Relaxed point defects in Au (Fm-3m)

Each is one defect in a periodic cell, named by the atoms that it adds and removes. Nearby atoms may have rearranged, and its site needn't be the most stable one. Unless it was free, the lattice is the bulk crystal's, which may come from another functional.

One Au vacancy (Au47), relaxed in r2SCAN:
47
Lattice="-4.1241 8.2482 4.1241 8.2482 -4.1241 4.1241 2.0621 8.2482 -6.1862" pbc="T T T"
Au 2.063 6.223 -4.161
Au 4.087 8.244 -4.163
Au 2.055 4.108 -2.052
Au 6.196 4.125 -2.061
Au 0.005 6.19 -2.072
Au 4.12 6.189 -2.07
Au 2.068 8.25 -2.079
Au 0.004 10.308 -2.069
Au 2.06 12.372 -2.058
Au -0.043 14.474 -2.058
Au 2.018 2.014 0.005
Au 6.198 2.066 -0.005
Au -0.002 4.113 -0.001
Au 4.127 4.127 -0.002
Au 8.292 4.126 -0.043
Au 2.059 6.186 0.001
Au 6.202 6.188 -0.009
Au 0.004 8.248 -0.004
Au 4.132 8.261 0
Au -2.067 10.306 0.01
Au 2.071 10.315 0.006
Au -0.007 12.38 -0.001
Au -0.002 2.024 2.023
Au 4.124 -2.062 2.062
Au 6.193 -0.008 2.063
Au 4.115 2.057 2.056
Au -2.062 4.124 2.062
Au 2.054 4.112 2.062
Au 6.182 4.124 2.066
Au -0.016 6.184 2.071
Au 4.128 6.186 2.061
Au -2.106 8.246 2.105
Au 2.059 8.245 2.064
Au 6.188 8.26 2.063
Au -0.011 10.307 2.067
Au 4.169 10.358 2.057
Au 6.229 -2.101 4.12
Au 4.126 0 4.12
Au 2.062 2.062 4.124
Au 6.182 2.065 4.131
Au 4.118 4.122 4.141
Au 2.066 6.184 4.132
Au -0.01 8.248 4.123
Au 4.131 8.265 4.114
Au 4.126 2.1 6.226
Au 2.1 4.128 6.225
Au 4.123 6.149 6.223
